Relaxed structures: I4/mmm Na4OI2(001) on Pm-3m BaSnO3(100)

4 cells of Na4OI2(001) on 5 of BaSnO3(100), with [100] along [012]; the film is strained by +0.2% and +0.2% in the plane and +0.1% along its normal. The learned potential PET-MAD placed the film on the substrate, for up to three pairs of terminations. DFT then relaxed up to 6 Å on each side of the interface, with the rest of the substrate held and the rest of the film rigid, and the same atoms of each slab alone.

The interface (25 Ba, 24 I, 48 Na, 87 O and 25 Sn atoms), relaxed in r2SCAN+rVV10:
209
Lattice="4.1233 8.2465 0 -8.2465 4.1233 0 0 0 56" pbc="T T F"
O -2.065 2.06 6.958
O -6.188 6.183 6.958
O -2.065 6.183 6.958
O 2.059 6.183 6.958
O -2.065 10.307 6.958
Ba -8.245 4.122 7.082
Ba -4.122 4.122 7.082
Ba 0.001 4.122 7.082
Ba -4.122 8.245 7.082
Ba 0.001 8.245 7.082
Sn -2.063 2.059 8.997
O 0 2.06 9.018
O -6.184 4.122 9.018
O -2.061 4.122 9.018
Sn -6.186 6.183 8.997
O -4.123 6.183 9.018
Sn -2.063 6.183 8.997
O 0 6.183 9.018
Sn 2.061 6.183 8.997
O -6.184 8.245 9.018
O -2.061 8.245 9.018
O 2.062 8.245 9.018
O -4.123 10.307 9.018
Sn -2.063 10.306 8.997
O 0 10.307 9.018
O -2.063 2.062 11.067
Ba -4.126 4.12 11.096
Ba -0.003 4.12 11.096
O -6.186 6.185 11.067
O -2.063 6.185 11.067
O 2.061 6.185 11.067
Ba -4.126 8.244 11.096
Ba -0.002 8.244 11.096
Ba 4.121 8.244 11.096
O -2.063 10.309 11.067
O -4.123 2.062 13.131
Sn -2.062 2.062 13.131
O 0 2.062 13.131
O -6.185 4.123 13.131
O -2.062 4.123 13.131
O 2.062 4.123 13.131
Sn -6.185 6.185 13.131
O -4.123 6.185 13.131
Sn -2.062 6.185 13.131
O 0 6.185 13.131
Sn 2.062 6.185 13.131
O -2.062 8.247 13.131
O 2.062 8.246 13.131
O -4.123 10.308 13.131
Sn -2.062 10.308 13.131
Ba 0 0 15.192
O -2.062 2.062 15.192
Ba -4.123 4.123 15.192
Ba 0 4.123 15.192
O -6.185 6.185 15.192
O -2.062 6.185 15.192
O 2.062 6.185 15.192
Ba -4.123 8.246 15.192
Ba 0 8.246 15.192
O -2.062 10.308 15.192
O -4.123 2.062 17.254
Sn -2.062 2.062 17.254
O 0 2.062 17.254
O -6.185 4.123 17.254
O -2.062 4.123 17.254
O 2.062 4.123 17.254
Sn -6.185 6.185 17.254
O -4.123 6.185 17.254
Sn -2.062 6.185 17.254
O 0 6.185 17.254
Sn 2.062 6.185 17.254
O -2.062 8.247 17.254
O 2.062 8.246 17.254
O -4.123 10.308 17.254
Sn -2.062 10.308 17.254
Ba 0 0 19.316
O -2.062 2.062 19.316
Ba -4.123 4.123 19.316
Ba 0 4.123 19.316
O -6.185 6.185 19.316
O -2.062 6.185 19.316
O 2.062 6.185 19.316
Ba -4.123 8.246 19.316
Ba 0 8.246 19.316
O -2.062 10.308 19.316
Sn -2.062 2.061 21.347
O 0.007 2.069 21.374
O -6.186 4.123 21.356
O -2.069 4.129 21.373
Sn -6.185 6.178 21.378
O -4.119 6.187 21.395
Sn -2.056 6.184 21.376
O 0.001 6.184 21.355
Sn 2.057 6.184 21.377
O -6.181 8.241 21.397
O 2.07 8.239 21.37
O -2.065 8.25 21.395
O -4.128 10.303 21.398
Sn -2.062 10.313 21.376
O -0.006 10.3 21.369
O -2.066 2.052 23.355
Ba -4.12 4.141 23.457
Ba 0.022 4.118 23.459
O -6.173 6.11 23.461
O -1.989 6.193 23.455
O 1.986 6.178 23.461
Ba -4.125 8.244 23.455
Ba -0.018 8.249 23.458
O -2.065 10.381 23.455
Ba -4.128 12.348 23.461
O -0.021 2.049 25.333
O -4.103 2.072 25.345
Sn -2.062 2.061 25.341
O -2.05 4.101 25.325
O 2.05 8.266 25.354
Sn -2.054 6.144 25.495
Sn -6.223 6.174 25.505
Sn 2.055 6.22 25.504
O -4.145 6.269 25.495
O -2.147 8.219 25.478
O -6.097 8.268 25.493
O -4.097 10.219 25.478
Sn -2.023 10.311 25.493
O -6.187 4.117 25.831
O -0.002 6.173 25.832
Na -4.12 8.239 26.961
I 1.088 2.907 28.47
Na -6.177 4.067 28.47
I -2.978 5.128 28.472
Na -0.007 6.108 28.469
I 2.968 7.081 28.474
I -1.087 9.331 28.475
Na -2.069 1.969 28.719
O -6.188 4.05 30.809
Na 2.091 5.043 30.781
Na -5.118 6.142 30.777
O -0.003 6.107 30.809
Na -2.099 7.172 30.773
Na -3.124 10.2 30.778
Na 0.028 0.959 30.909
O -2.062 1.982 30.893
Na -4.154 3.014 30.902
Na -1.042 4.076 30.902
Na 1.027 8.141 30.909
O -4.126 8.173 30.963
Na -2.064 1.985 33.127
Na -6.187 4.047 33.127
Na -0.002 6.108 33.127
Na -4.126 8.17 33.127
I 1.028 3.016 33.275
I -3.095 5.078 33.275
I 3.09 7.139 33.275
I -1.033 9.201 33.275
I -2.064 1.985 36.348
I -6.187 4.047 36.348
I -0.002 6.108 36.348
I -4.126 8.17 36.348
Na 1.028 3.016 36.495
Na -3.095 5.078 36.495
Na 3.09 7.139 36.495
Na -1.033 9.201 36.495
Na -0.002 0.954 38.754
Na -4.126 3.016 38.754
O 1.028 3.016 38.754
Na -1.033 4.047 38.754
O -3.095 5.078 38.754
Na 2.059 5.077 38.754
Na -5.157 6.108 38.754
Na -2.064 7.139 38.754
O 3.09 7.139 38.754
Na 1.028 8.17 38.754
O -1.033 9.201 38.754
Na -3.095 10.232 38.754
Na 1.028 3.016 41.012
Na -3.095 5.078 41.012
Na 3.09 7.139 41.012
Na -1.033 9.201 41.012
I -2.064 1.985 41.16
I -6.187 4.047 41.16
I -0.002 6.108 41.16
I -4.126 8.17 41.16
I 1.028 3.016 44.233
I -3.095 5.078 44.233
I 3.09 7.139 44.233
I -1.033 9.201 44.233
Na -2.064 1.985 44.381
Na -6.187 4.047 44.381
Na -0.002 6.108 44.381
Na -4.126 8.17 44.381
Na 0.007 0.959 46.634
O -2.06 1.987 46.626
Na -4.116 3.021 46.634
O -6.183 4.049 46.626
Na -1.038 4.049 46.63
Na 2.069 5.082 46.634
Na -5.161 6.111 46.63
O 0.002 6.11 46.626
Na -2.055 7.144 46.634
O -4.121 8.172 46.626
Na 1.024 8.173 46.63
Na -3.099 10.234 46.63
Na -2.063 1.981 48.863
Na -6.186 4.043 48.863
Na -0.001 6.104 48.863
Na -4.125 8.166 48.863
I 1.026 3.014 49.053
I -3.097 5.075 49.053
I 3.088 7.137 49.053
I -1.036 9.199 49.053

The strained slab of I4/mmm Na4OI2(001) alone (24 I, 48 Na and 12 O atoms), relaxed in r2SCAN+rVV10:
84
Lattice="4.1233 8.2465 0 -8.2465 4.1233 0 0 0 33.6" pbc="T T F"
I 1.029 3.002 6.502
I -3.094 5.064 6.502
I 3.091 7.126 6.502
I -1.032 9.187 6.502
Na -2.062 1.97 6.695
Na -6.185 4.032 6.695
Na -0.001 6.093 6.695
Na -4.124 8.155 6.695
Na 0 0.94 8.925
O -2.061 1.973 8.928
Na -4.124 3.001 8.925
O -6.185 4.035 8.928
Na -1.032 4.035 8.925
Na 2.061 5.063 8.925
Na -5.155 6.097 8.925
O 0 6.096 8.928
Na -2.062 7.125 8.925
O -4.123 8.158 8.928
Na 1.03 8.158 8.925
Na -3.093 10.22 8.925
Na -2.062 1.972 11.173
Na -6.185 4.033 11.173
Na 0 6.095 11.173
Na -4.123 8.157 11.173
I 1.031 3.003 11.32
I -3.093 5.064 11.32
I 3.092 7.126 11.32
I -1.031 9.187 11.32
I -2.062 1.972 14.393
I -6.185 4.033 14.393
I 0 6.095 14.393
I -4.123 8.157 14.393
Na 1.031 3.003 14.541
Na -3.093 5.064 14.541
Na 3.092 7.126 14.541
Na -1.031 9.187 14.541
Na 0 0.941 16.799
Na -4.123 3.002 16.799
O 1.031 3.003 16.799
Na -1.031 4.033 16.799
O -3.093 5.064 16.799
Na 2.061 5.064 16.799
Na -5.154 6.095 16.799
Na -2.062 7.126 16.799
O 3.092 7.126 16.799
Na 1.031 8.157 16.799
O -1.031 9.187 16.799
Na -3.093 10.218 16.799
Na 1.031 3.003 19.058
Na -3.093 5.064 19.058
Na 3.092 7.126 19.058
Na -1.031 9.187 19.058
I -2.062 1.972 19.206
I -6.185 4.033 19.206
I 0 6.095 19.206
I -4.123 8.157 19.206
I 1.031 3.003 22.279
I -3.093 5.064 22.279
I 3.092 7.126 22.279
I -1.031 9.187 22.279
Na -2.062 1.972 22.426
Na -6.185 4.033 22.426
Na 0 6.095 22.426
Na -4.123 8.157 22.426
Na 0.009 0.946 24.68
O -2.058 1.974 24.672
Na -4.114 3.007 24.68
O -6.181 4.035 24.672
Na -1.036 4.036 24.676
Na 2.071 5.069 24.68
Na -5.159 6.098 24.676
O 0.004 6.097 24.672
Na -2.053 7.131 24.68
O -4.119 8.159 24.672
Na 1.026 8.159 24.676
Na -3.097 10.221 24.676
Na -2.061 1.968 26.908
Na -6.184 4.029 26.908
Na 0.001 6.091 26.908
Na -4.122 8.153 26.908
I 1.028 3.001 27.098
I -3.095 5.062 27.098
I 3.09 7.124 27.098
I -1.034 9.185 27.098

The interface (25 Ba, 24 I, 48 Na, 87 O and 25 Sn atoms), relaxed in r2SCAN+rVV10:
209
Lattice="4.1233 8.2465 0 -8.2465 4.1233 0 0 0 56" pbc="T T F"
Sn -2.063 2.06 6.888
O -0.001 2.059 6.87
O -6.182 4.122 6.87
O -2.059 4.122 6.87
Sn -6.187 6.184 6.888
O -4.124 6.182 6.87
Sn -2.063 6.184 6.888
O -0.001 6.182 6.87
Sn 2.06 6.184 6.888
O -6.182 8.245 6.87
O -2.059 8.245 6.87
O 2.064 8.245 6.87
O -4.124 10.306 6.87
Sn -2.063 10.307 6.888
O -0.001 10.306 6.87
O -2.062 2.061 8.915
Ba -4.125 4.12 8.861
Ba -0.002 4.12 8.861
O -6.185 6.184 8.915
O -2.062 6.184 8.915
O 2.062 6.184 8.915
Ba -4.125 8.243 8.861
Ba -0.002 8.243 8.861
Ba 4.122 8.243 8.861
O -2.062 10.307 8.915
O -4.123 2.061 10.971
Sn -2.061 2.06 10.976
O 0.001 2.061 10.971
O -6.183 4.122 10.971
O -2.059 4.122 10.971
Sn -6.184 6.183 10.976
O -4.123 6.184 10.971
Sn -2.061 6.183 10.976
O 0.001 6.184 10.971
Sn 2.062 6.183 10.976
O -6.183 8.245 10.971
O -2.059 8.245 10.971
O 2.064 8.245 10.971
O -4.122 10.308 10.971
Sn -2.061 10.306 10.976
Ba 0 0 13.031
O -2.062 2.062 13.031
Ba -4.123 4.123 13.031
Ba 0 4.123 13.031
O -6.185 6.185 13.031
O -2.062 6.185 13.031
O 2.062 6.185 13.031
Ba -4.123 8.246 13.031
Ba 0 8.246 13.031
O -2.062 10.308 13.031
O -4.123 2.062 15.093
Sn -2.062 2.062 15.093
O 0 2.062 15.093
O -6.185 4.123 15.093
O -2.062 4.123 15.093
O 2.062 4.123 15.093
Sn -6.185 6.185 15.093
O -4.123 6.185 15.093
Sn -2.062 6.185 15.093
O 0 6.185 15.093
Sn 2.062 6.185 15.093
O -2.062 8.247 15.093
O 2.062 8.246 15.093
O -4.123 10.308 15.093
Sn -2.062 10.308 15.093
Ba 0 0 17.154
O -2.062 2.062 17.154
Ba -4.123 4.123 17.154
Ba 0 4.123 17.154
O -6.185 6.185 17.154
O -2.062 6.185 17.154
O 2.062 6.185 17.154
Ba -4.123 8.246 17.154
Ba 0 8.246 17.154
O -2.062 10.308 17.154
O -4.123 2.062 19.216
Sn -2.062 2.062 19.216
O 0 2.062 19.216
O -6.185 4.123 19.216
O -2.062 4.123 19.216
O 2.062 4.123 19.216
Sn -6.185 6.185 19.216
O -4.123 6.185 19.216
Sn -2.062 6.185 19.216
O 0 6.185 19.216
Sn 2.062 6.185 19.216
O -2.062 8.247 19.216
O 2.062 8.246 19.216
O -4.123 10.308 19.216
Sn -2.062 10.308 19.216
Ba -8.241 4.121 21.248
Ba -4.128 4.127 21.248
Ba 0.003 4.128 21.249
Ba -4.123 8.246 21.249
Ba -0.003 8.241 21.248
O -2.06 2.062 21.262
O -6.18 6.18 21.277
O -2.058 6.19 21.277
O 2.057 6.181 21.275
O -2.066 10.312 21.276
O -4.126 2.066 23.288
Sn -2.063 2.062 23.317
O 0.002 2.058 23.297
O -2.057 4.126 23.293
O 2.055 4.136 23.314
O -4.135 6.179 23.322
O -2.056 8.233 23.321
O 2.059 8.244 23.293
O -4.109 10.315 23.315
O -6.185 4.126 23.357
Sn -6.191 6.197 23.355
Sn -2.072 6.178 23.356
O 0 6.186 23.356
Sn 2.073 6.191 23.352
Sn -2.055 10.299 23.353
Ba 0.015 0.038 25.24
Ba -4.139 4.088 25.241
Ba -0.035 4.138 25.243
Ba 0.034 8.229 25.238
Ba -4.123 8.251 25.233
O -2.069 2.06 25.331
O -2.102 6.135 25.403
O -6.233 6.236 25.401
O 2.111 6.228 25.393
O -2.014 10.268 25.396
I -1.933 2.087 28.615
I -6.071 4.143 28.609
I 0.117 6.216 28.608
Na 1.235 3.03 28.78
Na -2.89 5.269 28.774
Na 3.127 7.16 28.804
I -4.004 8.278 28.776
Na -0.994 9.386 28.799
Na 0.097 1.056 31.019
Na -3.979 3.125 31.016
O 1.157 3.104 31.035
Na -0.908 4.126 31.01
O -2.958 5.187 31.032
O 3.197 7.237 31.044
Na 1.148 8.298 31.023
O -0.915 9.319 31.041
Na 2.156 5.177 31.066
Na -5.03 6.188 31.06
Na -1.916 7.244 31.064
Na -2.975 10.359 31.07
Na 1.151 3.12 33.297
Na -2.972 5.181 33.297
Na 3.213 7.243 33.297
Na -0.91 9.305 33.297
I -1.941 2.089 33.445
I -6.064 4.15 33.445
I 0.121 6.212 33.445
I -4.003 8.274 33.445
I 1.151 3.12 36.518
I -2.972 5.181 36.518
I 3.213 7.243 36.518
I -0.91 9.305 36.518
Na -1.941 2.089 36.666
Na -6.064 4.15 36.666
Na 0.121 6.212 36.666
Na -4.003 8.274 36.666
Na 0.121 1.058 38.924
O -1.941 2.089 38.924
Na -4.003 3.12 38.924
O -6.064 4.15 38.924
Na -0.91 4.15 38.924
Na 2.182 5.181 38.924
Na -5.034 6.212 38.924
O 0.121 6.212 38.924
Na -1.941 7.243 38.924
O -4.003 8.274 38.924
Na 1.151 8.274 38.924
Na -2.972 10.335 38.924
Na -1.941 2.089 41.182
Na -6.064 4.15 41.182
Na 0.121 6.212 41.182
Na -4.003 8.274 41.182
I 1.151 3.12 41.33
I -2.972 5.181 41.33
I 3.213 7.243 41.33
I -0.91 9.305 41.33
I -1.941 2.089 44.403
I -6.064 4.15 44.403
I 0.121 6.212 44.403
I -4.003 8.274 44.403
Na 1.151 3.12 44.551
Na -2.972 5.181 44.551
Na 3.213 7.243 44.551
Na -0.91 9.305 44.551
Na 0.116 1.061 46.8
Na -4.007 3.122 46.8
O 1.156 3.122 46.796
Na -0.901 4.155 46.804
O -2.968 5.183 46.796
Na 2.178 5.184 46.8
Na -5.024 6.217 46.804
Na -1.946 7.245 46.8
O 3.217 7.245 46.796
Na 1.161 8.278 46.804
O -0.906 9.307 46.796
Na -2.963 10.34 46.804
Na 1.153 3.116 49.033
Na -2.971 5.177 49.033
Na 3.214 7.239 49.033
Na -0.909 9.3 49.033
I -1.944 2.087 49.223
I -6.067 4.148 49.223
I 0.118 6.21 49.223
I -4.005 8.272 49.223
